Relaxed point defects in Cu3NbS4 (P-43m)

Each is one defect in a periodic cell, named by the atoms that it adds and removes. Nearby atoms may have rearranged, and its site needn't be the most stable one. Unless it was free, the lattice is the bulk crystal's, which may come from another functional.

S in place of one Nb atom (Cu18Nb5S25, charge -3), loosely relaxed in r2SCAN:
48
Lattice="-5.4849 -5.4849 5.4849 -5.4849 5.4849 5.4849 -5.4849 0 -10.9698" pbc="T T T"
S -6.881 -1.402 -9.529
Nb -8.212 -2.727 -8.158
Cu -8.236 0.03 -8.204
S -9.554 -1.372 -6.858
S -6.864 1.435 -6.925
Cu -8.22 2.706 -5.503
Cu -8.221 -2.696 -5.306
S -9.679 -4.19 -4.305
S -6.814 -1.33 -4.159
S -9.553 1.364 -4.103
Cu -10.817 -2.617 -2.864
Nb -13.655 -2.717 -2.772
Cu -5.64 -2.704 -2.775
Cu -8.22 -0.202 -2.767
Nb -8.21 2.67 -2.752
Cu -13.664 0.021 -2.747
Cu -2.756 0.033 -2.725
Cu -10.957 2.679 -2.747
Cu -5.468 2.696 -2.73
S -8.751 -3.409 -2.17
S -15.013 -1.405 -1.416
S -4.105 -1.373 -1.403
S -12.364 1.404 -1.378
S -6.862 1.36 -1.406
S -9.538 4.007 -1.423
S -9.705 -1.187 -1.31
Cu -8.197 -2.602 -0.113
Cu -8.205 2.689 -0.002
S -9.542 -4.056 1.384
S -12.358 -1.452 1.395
S -6.861 -1.353 1.361
S -9.585 1.426 1.41
S -4.063 1.442 1.385
S -6.909 4.09 1.402
Nb -8.204 -2.713 2.677
Cu -5.461 -2.651 2.726
Cu -13.654 0.007 2.661
Cu -8.215 0.031 2.7
Nb -8.277 2.768 2.746
Cu -5.48 2.779 2.733
S -6.865 -4.034 4.047
S -9.551 -1.395 4.042
S -6.896 1.443 4.08
S -12.165 1.306 4.172
Cu -8.203 -2.693 5.449
Cu -8.244 2.814 5.504
S -6.861 -1.36 6.843
S -9.551 1.439 6.911

S in place of one Nb atom (Cu18Nb5S25, charge -5), loosely relaxed in r2SCAN:
48
Lattice="-5.4849 -5.4849 5.4849 -5.4849 5.4849 5.4849 -5.4849 0 -10.9698" pbc="T T T"
S -6.918 -1.352 -9.532
Nb -8.28 -2.66 -8.156
S -6.985 1.37 -6.869
Cu -8.292 2.754 -5.533
Cu -8.307 -2.948 -4.279
S -9.978 -4.304 -4.245
S -9.654 1.433 -4.209
S -6.859 -1.338 -4.12
S -4.27 1.432 -3.99
Cu -5.559 -2.615 -2.887
Nb -13.516 -2.666 -2.824
Cu -10.57 -2.651 -2.845
Cu -2.703 0.093 -2.785
Nb -8.294 2.626 -2.767
Cu -11.039 2.651 -2.83
Cu -8.414 -1.052 -2.614
S -9.689 3.915 -1.452
S -3.963 -1.278 -1.436
S -12.427 1.437 -1.445
S -6.824 1.525 -1.351
S -10.073 -1.166 -1.234
S -7.751 -4.497 -1.005
Cu -8.66 -2.575 -0.268
Cu -8.145 2.842 -0.039
S -6.993 -1.373 1.151
S -9.458 1.533 1.314
S -3.987 1.566 1.288
S -12.532 -1.374 1.445
S -6.816 4.194 1.363
Cu -5.525 -2.585 2.507
Nb -8.271 -2.686 2.571
Cu -14.101 -0.016 2.597
Cu -8.152 0.085 2.591
Cu -2.845 0.09 2.704
Nb -8.173 2.843 2.697
Cu -5.384 2.841 2.661
Cu -11.028 -2.607 2.795
S -6.847 -3.953 3.921
S -4.259 -1.261 3.912
S -9.481 -1.299 3.982
S -6.83 1.472 4.013
S -11.245 1.324 4.169
Cu -8.126 -2.581 5.364
Cu -8.164 2.839 5.472
S -6.839 -1.26 6.743
S -9.519 1.499 6.845
Cu -8.156 0.082 8.113
S -9.465 -1.351 9.452

S in place of one Nb atom (Cu18Nb5S25, charge -7), loosely relaxed in r2SCAN:
48
Lattice="-5.4849 -5.4849 5.4849 -5.4849 5.4849 5.4849 -5.4849 0 -10.9698" pbc="T T T"
S -6.972 -1.44 -9.245
Nb -8.258 -2.799 -7.774
S -7.081 1.51 -6.949
Cu -8.344 2.815 -5.471
Cu -8.277 -2.07 -5.14
S -9.151 -4.029 -4.788
S -6.638 -0.641 -4.743
S -9.729 1.403 -4.323
S -4.162 1.338 -3.834
Cu -6.323 -2.161 -3.291
Cu -8.291 -0.372 -3.268
Cu -9.384 -2.812 -2.945
Cu -11.019 2.491 -2.825
Nb -8.234 2.33 -2.688
Cu -5.516 2.785 -2.634
Cu -2.889 -0.032 -2.432
S -9.273 -1.129 -1.496
S -12.22 1.079 -1.549
S -9 -4.503 -1.406
S -9.607 3.549 -1.35
S -6.644 1.45 -1.189
Cu -7.633 -2.644 -1.086
S -4.042 -1.236 -0.944
Cu -8.14 2.539 0.117
S -9.365 1.048 1.255
S -6.867 -1.558 1.405
S -4.318 1.43 1.458
S -12.519 -1.512 1.556
S -7.257 4.028 1.619
Cu -13.066 0.718 2.313
Cu -8.073 -0.063 2.708
Nb -2.924 2.78 2.737
Nb -8.259 -2.79 2.775
Cu -2.952 0.031 2.813
Cu -5.547 -2.684 2.916
Nb -8.797 2.616 2.927
Cu -5.807 2.791 2.872
S -11.285 1.776 3.572
S -9.57 -1.367 4.078
S -4.32 -1.209 4.123
S -4.258 4.109 4.101
S -6.963 -4.076 4.235
S -7.149 1.444 4.212
Cu -8.428 -2.754 5.521
Cu -8.288 2.824 5.785
S -7.107 -1.415 6.834
S -9.627 1.479 7.144
Cu -8.29 -0.017 8.205

S in place of one Nb atom (Cu18Nb5S25, charge -2, atomic moments summing to 0.8 μB), loosely relaxed in r2SCAN:
48
Lattice="-5.4849 -5.4849 5.4849 -5.4849 5.4849 5.4849 -5.4849 0 -10.9698" pbc="T T T"
S -6.882 -1.403 -9.538
Nb -8.21 -2.731 -8.17
S -9.552 -1.385 -6.862
S -6.877 1.43 -6.93
Cu -8.229 2.706 -5.507
Cu -8.184 -2.683 -5.287
S -9.603 -4.125 -4.262
S -6.815 -1.332 -4.163
S -9.556 1.356 -4.109
Cu -10.874 -2.605 -2.859
Nb -13.676 -2.717 -2.771
Cu -5.649 -2.659 -2.808
Cu -8.196 -0.234 -2.795
Cu -10.953 2.683 -2.761
Nb -8.206 2.656 -2.76
Cu -13.67 0.024 -2.742
Cu -2.746 0.034 -2.727
Cu -5.468 2.7 -2.722
S -8.833 -3.47 -2.093
S -15.021 -1.397 -1.415
S -4.093 -1.37 -1.399
S -9.635 -1.215 -1.353
S -12.354 1.407 -1.384
S -6.863 1.352 -1.408
S -9.529 4.008 -1.439
Cu -8.175 -2.583 -0.067
Cu -8.196 2.699 -0.009
S -9.537 -4.054 1.398
S -12.351 -1.469 1.384
S -6.856 -1.349 1.39
S -9.575 1.428 1.404
S -4.074 1.44 1.385
S -6.904 4.091 1.399
Cu -13.66 -0.036 2.644
Nb -8.206 -2.712 2.703
Cu -5.465 -2.681 2.734
Cu -8.222 0.036 2.72
Nb -8.267 2.771 2.744
Cu -5.484 2.777 2.736
Cu -2.756 0.025 2.754
S -6.871 -4.04 4.066
S -9.561 -1.389 4.053
S -12.207 1.392 4.081
S -6.896 1.443 4.081
Cu -8.217 -2.695 5.457
Cu -8.239 2.798 5.5
S -6.876 -1.359 6.844
S -9.553 1.434 6.908

S in place of one Nb atom (Cu18Nb5S25, charge -4, atomic moments summing to 0.8 μB), loosely relaxed in r2SCAN:
48
Lattice="-5.4849 -5.4849 5.4849 -5.4849 5.4849 5.4849 -5.4849 0 -10.9698" pbc="T T T"
S -6.901 -1.367 -9.548
Nb -8.276 -2.664 -8.176
S -6.942 1.399 -6.877
Cu -8.299 2.749 -5.529
Cu -8.346 -2.853 -4.434
S -9.94 -4.259 -4.208
S -9.642 1.4 -4.214
S -6.873 -1.326 -4.049
S -4.245 1.457 -4.009
Cu -5.443 -2.547 -2.907
Cu -11.039 2.62 -2.851
Nb -13.53 -2.669 -2.821
Cu -2.688 0.101 -2.795
Nb -8.292 2.591 -2.765
Cu -10.57 -2.686 -2.732
Cu -8.461 -1.075 -2.583
S -12.439 1.426 -1.461
S -9.701 3.881 -1.454
S -3.952 -1.276 -1.449
S -6.821 1.509 -1.34
S -10.093 -1.137 -1.178
S -7.8 -4.434 -1.104
Cu -8.712 -2.586 -0.201
Cu -8.149 2.844 -0.042
S -7.007 -1.357 1.164
S -9.465 1.543 1.334
S -3.968 1.529 1.296
S -6.807 4.19 1.352
S -12.536 -1.394 1.452
Cu -5.519 -2.556 2.507
Nb -8.26 -2.671 2.596
Cu -14.154 -0.071 2.567
Cu -8.163 0.088 2.62
Cu -5.37 2.816 2.644
Cu -2.794 0.075 2.717
Nb -8.143 2.846 2.7
Cu -11.025 -2.615 2.816
S -6.832 -3.944 3.923
S -4.225 -1.264 3.923
S -9.487 -1.307 4.005
S -6.813 1.472 4.013
S -11.326 1.334 4.085
Cu -8.124 -2.599 5.377
Cu -8.164 2.832 5.465
S -6.841 -1.275 6.755
S -9.535 1.505 6.826
Cu -8.174 0.078 8.097
S -9.478 -1.357 9.449

S in place of one Nb atom (Cu18Nb5S25, charge -6, atomic moments summing to 0.8 μB), loosely relaxed in r2SCAN:
48
Lattice="-5.4849 -5.4849 5.4849 -5.4849 5.4849 5.4849 -5.4849 0 -10.9698" pbc="T T T"
S -6.964 -1.449 -9.264
Nb -8.26 -2.795 -7.794
S -7.093 1.499 -6.946
Cu -8.348 2.805 -5.467
Cu -8.268 -2.123 -5.113
S -9.192 -4.063 -4.775
S -6.668 -0.67 -4.722
S -9.644 1.366 -4.201
S -4.175 1.322 -3.826
Cu -6.28 -2.205 -3.314
Cu -8.265 -0.389 -3.172
Cu -9.422 -2.859 -2.928
Cu -11.007 2.517 -2.778
Nb -8.243 2.504 -2.695
Cu -5.522 2.774 -2.652
Cu -2.869 -0.034 -2.438
S -9.345 -1.221 -1.463
S -12.221 1.102 -1.528
S -8.919 -4.465 -1.366
S -6.746 1.428 -1.284
S -9.624 3.681 -1.334
Cu -7.599 -2.587 -1.064
S -4.026 -1.238 -0.954
Cu -8.179 2.554 0.094
S -9.378 1.066 1.245
S -6.872 -1.555 1.376
S -4.321 1.421 1.446
S -12.484 -1.449 1.512
S -7.249 4.018 1.605
Cu -13.036 0.76 2.286
Cu -8.088 -0.07 2.682
Nb -2.931 2.771 2.732
Nb -8.262 -2.793 2.756
Cu -2.951 0.024 2.793
Cu -5.538 -2.671 2.882
Nb -8.778 2.618 2.926
Cu -5.819 2.755 2.861
S -11.273 1.761 3.584
S -9.579 -1.379 4.063
S -4.306 -1.217 4.119
S -4.268 4.082 4.107
S -6.955 -4.06 4.215
S -7.152 1.418 4.206
Cu -8.428 -2.754 5.512
Cu -8.281 2.81 5.776
S -7.124 -1.41 6.839
S -9.62 1.47 7.141
Cu -8.289 -0.018 8.231

Cu in place of one S atom (Cu19Nb6S23, charge +1), relaxed in r2SCAN:
48
Lattice="-5.4849 -5.4849 5.4849 -5.4849 5.4849 5.4849 -5.4849 0 -10.9698" pbc="T T T"
S -6.895 1.422 -6.897
Cu -8.141 -2.634 -5.559
Cu -8.245 2.767 -5.494
Cu -9.711 -4.219 -4.219
S -6.902 -1.425 -4.057
S -9.578 1.386 -4.105
Cu -8.248 -0.025 -2.751
Nb -8.234 2.709 -2.758
Cu -10.969 2.755 -2.775
Nb -8.241 -2.764 -2.749
Cu -11.049 -2.629 -2.655
Cu -2.742 -0.01 -2.741
Cu -5.485 2.715 -2.737
S -6.899 -4.064 -1.413
S -9.547 -1.429 -1.405
S -4.097 -1.417 -1.418
S -12.376 1.425 -1.411
S -6.902 1.37 -1.417
S -9.565 4.071 -1.418
Cu -8.22 -2.74 0.004
Cu -8.224 2.729 -0.014
S -9.561 -4.087 1.402
S -12.376 -1.407 1.411
S -6.879 -1.419 1.408
S -9.579 1.391 1.384
S -4.114 1.389 1.402
S -6.893 4.07 1.391
Nb -8.22 -2.754 2.75
Cu -5.482 -2.777 2.734
Cu -8.242 -0.012 2.736
Cu -2.74 0.004 2.725
Cu -10.978 2.724 2.732
Nb -8.238 2.731 2.725
Cu -5.511 2.734 2.743
Nb -2.784 2.74 2.734
Cu -13.637 -0.067 2.825
S -6.882 -4.098 4.101
S -9.576 -1.424 4.081
S -4.08 -1.415 4.068
S -6.904 1.393 4.073
S -4.114 4.092 4.087
Cu -8.257 -2.763 5.49
Cu -8.241 2.743 5.458
S -6.906 -1.41 6.885
S -9.571 1.39 6.861
S -6.886 4.091 6.851
Cu -8.247 0.004 8.232
Nb -8.231 2.739 8.185

Cu in place of one S atom (Cu19Nb6S23, charge -1, atomic moments summing to 1.4 μB), relaxed in r2SCAN:
48
Lattice="-5.4849 -5.4849 5.4849 -5.4849 5.4849 5.4849 -5.4849 0 -10.9698" pbc="T T T"
S -6.866 -1.37 -9.578
S -9.553 -1.417 -6.876
S -6.909 1.41 -6.9
Cu -8.209 -2.747 -5.522
Cu -8.257 2.726 -5.481
Cu -9.73 -4.269 -4.256
S -12.374 -1.415 -4.075
S -6.878 -1.416 -4.082
S -9.57 1.357 -4.084
Nb -8.305 -2.841 -2.818
Cu -10.958 2.72 -2.765
Cu -11.013 -2.759 -2.735
Cu -5.527 -2.741 -2.721
Cu -8.206 -0.069 -2.718
Cu -2.742 0.013 -2.732
Nb -8.217 2.683 -2.744
Cu -5.477 2.708 -2.749
S -6.883 -4.096 -1.39
S -15.069 -1.372 -1.383
S -9.576 -1.421 -1.394
S -4.099 -1.395 -1.41
S -12.38 1.406 -1.421
S -6.871 1.365 -1.39
S -9.556 4.045 -1.424
Cu -8.2 -2.717 -0.028
Cu -8.235 2.708 -0.004
S -9.544 -4.076 1.395
S -12.381 -1.444 1.401
S -6.885 -1.392 1.4
S -9.59 1.4 1.409
S -4.112 1.427 1.404
S -6.912 4.079 1.392
Nb -8.216 -2.736 2.732
Cu -5.477 -2.715 2.738
Nb -2.727 -2.722 2.723
Cu -13.705 -0.067 2.737
Cu -8.231 0.012 2.738
Cu -2.772 0.02 2.744
Nb -8.256 2.748 2.734
Cu -5.509 2.775 2.748
Nb -2.767 2.763 2.753
S -6.876 -4.063 4.094
S -9.574 -1.409 4.066
S -6.9 1.424 4.081
Cu -8.245 -2.717 5.49
Cu -8.225 2.791 5.469
S -9.57 1.436 6.866
Cu -8.235 0.022 8.203

Cu in place of one S atom (Cu19Nb6S23, charge -3), relaxed in r2SCAN:
48
Lattice="-5.4849 -5.4849 5.4849 -5.4849 5.4849 5.4849 -5.4849 0 -10.9698" pbc="T T T"
S -6.83 -1.345 -9.602
Nb -8.194 -2.688 -8.258
S -9.542 -1.413 -6.857
S -6.891 1.41 -6.927
Cu -8.295 -2.838 -5.517
Cu -8.253 2.687 -5.471
Cu -9.8 -4.315 -4.283
S -12.363 -1.409 -4.073
S -6.882 -1.439 -4.084
S -9.568 1.331 -4.084
Nb -8.364 -2.913 -2.86
Cu -11.005 -2.808 -2.8
Cu -10.95 2.699 -2.785
Cu -5.547 -2.724 -2.692
Cu -8.168 -0.119 -2.681
Cu -2.727 0.027 -2.709
Nb -8.198 2.63 -2.729
Cu -5.469 2.701 -2.747
S -9.543 4.029 -1.45
S -6.873 -4.088 -1.366
S -9.578 -1.42 -1.379
S -4.09 -1.38 -1.397
S -15.082 -1.348 -1.352
S -12.395 1.413 -1.418
S -6.819 1.361 -1.337
Cu -8.184 -2.697 -0.039
Cu -8.225 2.706 -0.003
S -9.534 -4.066 1.4
S -12.395 -1.463 1.409
S -6.883 -1.379 1.4
S -9.597 1.416 1.417
S -4.119 1.446 1.406
S -6.916 4.103 1.392
Cu -13.772 -0.078 2.645
Nb -8.211 -2.724 2.745
Cu -5.467 -2.688 2.744
Cu -8.237 0.029 2.739
Cu -2.774 0.037 2.732
Nb -8.257 2.766 2.732
Cu -5.511 2.806 2.749
S -6.848 -4.041 4.114
S -9.578 -1.395 4.084
S -6.894 1.441 4.071
Cu -8.236 -2.697 5.497
Cu -8.208 2.798 5.461
S -9.574 1.458 6.863
Cu -8.235 0.041 8.193
Nb -8.257 -2.693 8.258

Cu in place of one S atom (Cu19Nb6S23, charge -2, atomic moments summing to 0.7 μB), relaxed in r2SCAN:
48
Lattice="-5.4849 -5.4849 5.4849 -5.4849 5.4849 5.4849 -5.4849 0 -10.9698" pbc="T T T"
S -6.837 -1.362 -9.584
S -9.557 -1.45 -6.865
S -6.942 1.385 -6.863
Cu -8.275 -2.826 -5.524
Cu -8.279 2.737 -5.461
Cu -9.773 -4.294 -4.271
S -12.337 -1.445 -4.059
S -6.847 -1.373 -4.101
S -9.569 1.36 -4.068
Nb -8.329 -2.838 -2.891
Cu -11 -2.88 -2.679
Nb -13.727 -2.721 -2.713
Cu -5.531 -2.7 -2.728
Cu -8.157 -0.067 -2.7
Cu -2.741 0.023 -2.737
Cu -10.964 2.685 -2.747
Nb -8.219 2.685 -2.722
S -6.897 -4.071 -1.422
S -15.07 -1.353 -1.383
S -9.579 -1.404 -1.423
S -4.086 -1.385 -1.41
S -12.411 1.398 -1.405
S -6.835 1.384 -1.376
S -9.582 4.002 -1.383
Cu -8.221 -2.7 -0.06
Cu -8.222 2.683 0.005
S -9.55 -4.056 1.389
S -12.42 -1.411 1.428
S -6.877 -1.397 1.378
S -9.581 1.397 1.419
S -4.098 1.431 1.404
S -6.911 4.091 1.387
Cu -10.96 -2.74 2.732
Nb -8.209 -2.728 2.724
Cu -5.468 -2.719 2.714
Cu -8.204 0.019 2.731
Nb -8.248 2.756 2.732
Cu -5.497 2.794 2.731
Cu -13.823 -0.049 2.789
Cu -2.791 0.01 2.756
S -6.863 -4.058 4.083
S -9.551 -1.393 4.071
S -6.879 1.439 4.071
Cu -8.218 -2.707 5.493
Cu -8.202 2.8 5.456
S -9.558 1.43 6.84
Cu -8.213 0.018 8.178
Nb -8.2 2.769 8.187

Cu in place of one Nb atom (Cu19Nb5S24, charge -4), relaxed in r2SCAN:
48
Lattice="-5.4849 -5.4849 5.4849 -5.4849 5.4849 5.4849 -5.4849 0 -10.9698" pbc="T T T"
S -6.89 -1.405 -9.497
Cu -8.257 0.009 -8.169
Nb -8.223 -2.738 -8.123
S -6.864 1.398 -6.897
S -9.587 -1.386 -6.833
Cu -8.196 2.706 -5.494
Cu -8.223 -2.746 -5.308
S -9.644 -4.168 -4.161
S -6.798 -1.336 -4.162
S -9.555 1.379 -4.08
Nb -13.633 -2.739 -2.769
Cu -10.813 -2.74 -2.765
Cu -8.224 -0.172 -2.751
Cu -13.656 0.007 -2.758
Cu -5.489 2.688 -2.781
Cu -8.227 -2.774 -2.739
Cu -5.644 -2.738 -2.727
Cu -2.787 0.007 -2.71
Cu -10.963 2.688 -2.719
Nb -8.225 2.731 -2.748
S -14.997 -1.417 -1.414
S -4.116 -1.394 -1.364
S -12.358 1.389 -1.361
S -6.901 1.378 -1.414
S -9.56 4.059 -1.411
S -9.65 -1.34 -1.344
Cu -8.234 -2.745 -0.173
Cu -8.247 2.702 0.005
S -6.87 -1.381 1.347
S -9.575 -4.106 1.368
S -12.382 -1.413 1.406
S -9.585 1.401 1.419
S -4.068 1.426 1.398
S -6.932 4.069 1.418
Nb -8.225 -2.741 2.636
Cu -5.485 -2.65 2.738
Cu -8.194 0.008 2.695
Cu -13.723 0.109 2.741
Cu -5.483 2.767 2.748
Nb -8.296 2.749 2.768
S -6.89 -4.045 4.047
S -9.568 -1.416 4.012
S -6.9 1.427 4.095
S -12.3 1.32 4.152
Cu -8.22 -2.685 5.439
Cu -8.235 2.801 5.536
S -6.855 -1.384 6.85
S -9.558 1.436 6.93

Cu in place of one Nb atom (Cu19Nb5S24, charge -3, atomic moments summing to 0.8 μB), relaxed in r2SCAN:
48
Lattice="-5.4849 -5.4849 5.4849 -5.4849 5.4849 5.4849 -5.4849 0 -10.9698" pbc="T T T"
S -6.889 -1.407 -9.521
Nb -8.223 -2.745 -8.163
Cu -8.25 0.005 -8.188
S -9.58 -1.402 -6.857
S -6.859 1.394 -6.898
Cu -8.186 2.72 -5.495
Cu -8.225 -2.741 -5.366
S -9.602 -4.111 -4.14
S -12.337 -1.4 -4.109
S -6.894 -1.422 -4.066
S -9.555 1.392 -4.087
Nb -13.646 -2.743 -2.764
Cu -13.66 0.001 -2.765
Cu -5.487 2.695 -2.783
Cu -10.86 -2.755 -2.726
Cu -8.258 -2.761 -2.706
Cu -5.589 -2.738 -2.725
Cu -8.247 -0.108 -2.73
Cu -2.773 0.007 -2.724
Cu -10.967 2.695 -2.726
Nb -8.227 2.743 -2.748
S -15.001 -1.415 -1.415
S -4.101 -1.398 -1.379
S -12.368 1.393 -1.375
S -6.899 1.39 -1.41
S -9.572 4.069 -1.406
S -9.635 -1.341 -1.34
Cu -8.238 -2.756 -0.121
Cu -8.244 2.719 0.003
S -9.566 -4.098 1.361
S -12.381 -1.399 1.413
S -6.869 -1.397 1.358
S -9.574 1.403 1.418
S -4.066 1.424 1.393
S -6.915 4.077 1.41
Nb -8.223 -2.745 2.658
Cu -5.48 -2.686 2.73
Cu -8.19 0.004 2.698
Cu -5.476 2.765 2.742
Cu -13.748 0.095 2.764
Nb -8.268 2.749 2.756
S -9.565 -1.414 4.018
S -6.889 -4.055 4.053
S -12.312 1.357 4.114
S -6.891 1.423 4.086
Cu -8.219 -2.691 5.448
Cu -8.232 2.784 5.511
S -9.554 1.42 6.907

Nb in place of one S atom (Cu18Nb7S23, charge +1, atomic moments summing to 1.6 μB), loosely relaxed in r2SCAN:
48
Lattice="-5.4849 -5.4849 5.4849 -5.4849 5.4849 5.4849 -5.4849 0 -10.9698" pbc="T T T"
S -6.81 -1.211 -9.583
S -7.025 1.467 -6.842
Cu -8.265 -2.853 -5.584
Cu -8.466 2.832 -5.522
S -9.645 1.324 -4.152
S -7.063 -1.651 -4.089
S -12.306 -1.482 -4.116
Cu -10.995 -3.069 -2.856
Cu -10.963 2.729 -2.865
Cu -8.37 -0.176 -2.823
Cu -2.758 0.07 -2.799
Nb -8.269 2.665 -2.849
Nb -8.303 -3.116 -2.731
Cu -5.528 -2.713 -2.724
Cu -5.402 2.489 -2.418
S -9.625 4.182 -1.593
S -9.647 -1.633 -1.519
S -4.108 -1.311 -1.459
S -7.021 1.283 -1.451
S -12.355 1.439 -1.523
S -6.702 -3.956 -1.165
Cu -8.158 2.722 -0.052
Cu -8.227 -2.638 -0.015
S -12.78 -1.1 1.303
S -6.911 4.136 1.323
S -9.608 -4.009 1.416
S -6.915 -1.3 1.383
S -9.594 1.46 1.359
S -4.119 1.476 1.398
Nb -15.105 -0.068 1.59
Nb -8.225 -2.669 2.716
Cu -5.478 -2.689 2.661
Nb -2.716 -2.648 2.67
Cu -8.269 0.075 2.733
Nb -8.268 2.823 2.683
Cu -5.53 2.83 2.697
Cu -2.845 0.088 2.799
Cu -13.141 -0.206 3.42
S -6.867 -4.045 4.011
S -6.92 1.506 4.043
S -9.58 -1.392 4.115
S -4.098 -1.442 4.077
Cu -8.217 2.884 5.42
Cu -8.2 -2.746 5.462
S -9.516 1.51 6.795
Cu -8.16 0.077 8.078
Nb -8.267 -2.658 8.212
S -9.63 -1.231 9.511

Nb in place of one S atom (Cu18Nb7S23, charge +3), loosely relaxed in r2SCAN:
48
Lattice="-5.4849 -5.4849 5.4849 -5.4849 5.4849 5.4849 -5.4849 0 -10.9698" pbc="T T T"
S -9.573 -1.341 -6.863
S -7.01 1.431 -6.934
Cu -7.997 -2.512 -5.662
Cu -8.39 2.539 -5.484
S -6.97 -1.564 -3.983
S -9.626 1.279 -4.034
Cu -11.013 2.948 -3.058
Nb -8.318 2.727 -2.773
Nb -8.147 -3.129 -2.73
Cu -5.478 -2.684 -2.698
Cu -8.269 -0.133 -2.698
Cu -13.713 0.113 -2.665
Cu -2.779 0.101 -2.671
Cu -5.537 2.699 -2.693
Cu -11.2 -2.488 -2.509
S -9.741 4.473 -1.919
S -9.474 -1.675 -1.463
S -6.909 1.346 -1.452
S -12.291 1.583 -1.525
S -4.146 -1.311 -1.393
S -6.625 -3.976 -1.198
S -15.111 -1.266 -1.185
Cu -8.176 -2.78 0.04
Cu -7.907 2.578 0.094
S -12.374 -1.477 1.154
S -1.556 -1.265 1.234
Nb -14.554 -0.43 1.341
S -9.559 1.503 1.337
S -9.582 -4.049 1.436
S -6.924 -1.348 1.42
S -4.217 1.551 1.434
S -6.883 4.168 1.443
Nb -2.801 -2.639 2.67
Cu -8.296 0.095 2.692
Cu -2.878 0.105 2.682
Nb -8.281 2.848 2.748
Cu -5.547 -2.677 2.806
Nb -8.296 -2.64 2.758
Cu -5.586 2.787 2.839
Cu -12.048 -0.216 2.941
S -9.736 -1.268 4.019
S -6.998 1.452 4.102
S -6.989 -3.94 4.168
Cu -8.365 -2.617 5.523
Cu -8.384 2.76 5.459
S -6.972 -1.316 6.95
S -9.653 1.436 6.953
Nb -8.357 -2.629 8.262

Nb in place of one S atom (Cu18Nb7S23, charge -1, atomic moments summing to 1.7 μB), relaxed in r2SCAN:
48
Lattice="-5.4849 -5.4849 5.4849 -5.4849 5.4849 5.4849 -5.4849 0 -10.9698" pbc="T T T"
S -6.822 -1.284 -9.591
Nb -8.182 -2.656 -8.268
S -6.944 1.447 -6.909
Cu -8.317 -2.849 -5.533
Cu -8.273 2.756 -5.454
Nb -9.921 -4.657 -4.466
S -6.929 -1.485 -4.115
S -9.568 1.345 -4.085
Nb -8.38 -2.956 -2.892
Cu -11.027 -2.871 -2.86
Cu -10.935 2.736 -2.785
Cu -5.566 -2.746 -2.725
Cu -8.218 -0.145 -2.728
Cu -2.747 0.006 -2.732
Nb -8.197 2.625 -2.717
Cu -5.462 2.654 -2.721
S -9.619 -1.486 -1.453
S -12.388 1.439 -1.45
S -6.897 -4.105 -1.396
S -4.121 -1.382 -1.422
S -6.864 1.288 -1.381
S -9.534 3.986 -1.394
S -15.092 -1.284 -1.331
Cu -8.222 -2.717 -0.065
Cu -8.22 2.642 0.009
S -9.536 -4.086 1.394
S -12.369 -1.479 1.443
S -6.9 -1.394 1.381
S -9.602 1.378 1.419
S -4.145 1.484 1.44
S -6.931 4.074 1.388
Nb -8.206 -2.746 2.727
Cu -5.465 -2.692 2.721
Cu -8.238 0.002 2.739
Cu -2.804 0.08 2.748
Nb -8.28 2.744 2.733
Cu -13.688 -0.109 2.783
Cu -5.541 2.83 2.782
S -6.853 -4.065 4.106
S -9.572 -1.428 4.065
S -4.073 -1.393 4.069
S -6.907 1.441 4.087
Cu -8.257 -2.727 5.5
Cu -8.204 2.854 5.453
S -9.537 1.493 6.849
S -6.912 -1.412 6.883
Cu -8.22 0.071 8.174
Nb -8.285 -2.654 8.27

Nb in place of one S atom (Cu18Nb7S23, charge -3, atomic moments summing to 1.6 μB), relaxed in r2SCAN:
48
Lattice="-5.4849 -5.4849 5.4849 -5.4849 5.4849 5.4849 -5.4849 0 -10.9698" pbc="T T T"
S -6.739 -1.152 -9.581
Nb -8.117 -2.567 -8.271
S -6.99 1.496 -6.909
Cu -8.446 -2.913 -5.566
Cu -8.304 2.746 -5.418
Nb -10.158 -4.784 -4.669
S -6.983 -1.547 -4.121
S -9.564 1.324 -4.071
Nb -8.48 -3.042 -2.961
Cu -11.102 -2.915 -2.962
Cu -10.905 2.725 -2.775
Cu -5.611 -2.769 -2.727
Cu -8.198 -0.217 -2.686
Cu -2.667 -0.004 -2.678
Nb -8.161 2.572 -2.698
Cu -5.416 2.618 -2.736
S -9.633 -1.551 -1.47
S -4.098 -1.353 -1.398
S -12.398 1.468 -1.43
S -9.502 3.94 -1.378
S -6.815 1.246 -1.344
S -15.096 -1.155 -1.218
Cu -8.205 -2.754 -0.088
Cu -8.18 2.594 0.025
S -6.896 -1.38 1.334
S -9.459 -4.128 1.415
S -12.349 -1.532 1.446
S -9.583 1.354 1.421
S -4.142 1.526 1.439
S -6.917 4.066 1.417
Cu -13.837 -0.175 2.615
Nb -8.122 -2.768 2.746
Cu -5.409 -2.646 2.691
Cu -8.201 -0.009 2.713
Cu -2.849 0.156 2.771
Nb -8.294 2.739 2.753
Cu -5.558 2.849 2.857
S -12.444 1.315 4.013
S -9.52 -1.436 4.055
S -4.079 -1.347 4.07
S -6.903 1.455 4.122
S -6.771 -4.06 4.19
Cu -8.22 -2.71 5.529
Cu -8.115 2.957 5.469
S -9.482 1.571 6.832
S -6.955 -1.348 6.906
Cu -8.228 0.158 8.182
Nb -8.355 -2.562 8.323
